Relaxed crystal structures

Sc3MgRh2 (P4/mmm), relaxed in r2SCAN:
{"group": "P4/mmm", "cell": {"a": 3.241, "c": 10.76}, "sites": [["Sc", "1a", 0, 0, 0], ["Sc", "2g", 0, 0, 0.2943], ["Mg", "1d", 0.5, 0.5, 0.5], ["Rh", "2h", 0.5, 0.5, 0.1528]]}

Sc2Ni2Zn (Immm), relaxed in r2SCAN:
{"group": "Immm", "cell": {"a": 4.079, "b": 5.139, "c": 7.465}, "sites": [["Sc", "4i", 0, 0, 0.2959], ["Ni", "4g", 0, 0.2714, 0], ["Zn", "2b", 0, 0.5, 0.5]]}

HoSc4Mg5 (P4/mmm), relaxed in r2SCAN:
{"group": "P4/mmm", "cell": {"a": 3.623, "c": 18.299}, "sites": [["Ho", "1a", 0, 0, 0], ["Sc", "2g", 0, 0, 0.2075], ["Sc", "2g", 0, 0, 0.4026], ["Mg", "1d", 0.5, 0.5, 0.5], ["Mg", "2h", 0.5, 0.5, 0.1111], ["Mg", "2h", 0.5, 0.5, 0.3049]]}

Sc2Ni2Zn (P4/mbm), relaxed in r2SCAN:
{"group": "P4/mbm", "cell": {"a": 6.791, "c": 3.424}, "sites": [["Sc", "4h", 0.1758, 0.6758, 0.5], ["Ni", "4g", 0.3745, 0.8745, 0], ["Zn", "2a", 0, 0, 0]]}

Sc2Ni2Zn (P4/m), relaxed in r2SCAN:
{"group": "P4/m", "cell": {"a": 6.824, "c": 3.383}, "sites": [["Sc", "4j", 0.1605, 0.3162, 0], ["Ni", "4k", 0.1424, 0.6134, 0.5], ["Zn", "1b", 0, 0, 0.5], ["Zn", "1d", 0.5, 0.5, 0.5]]}
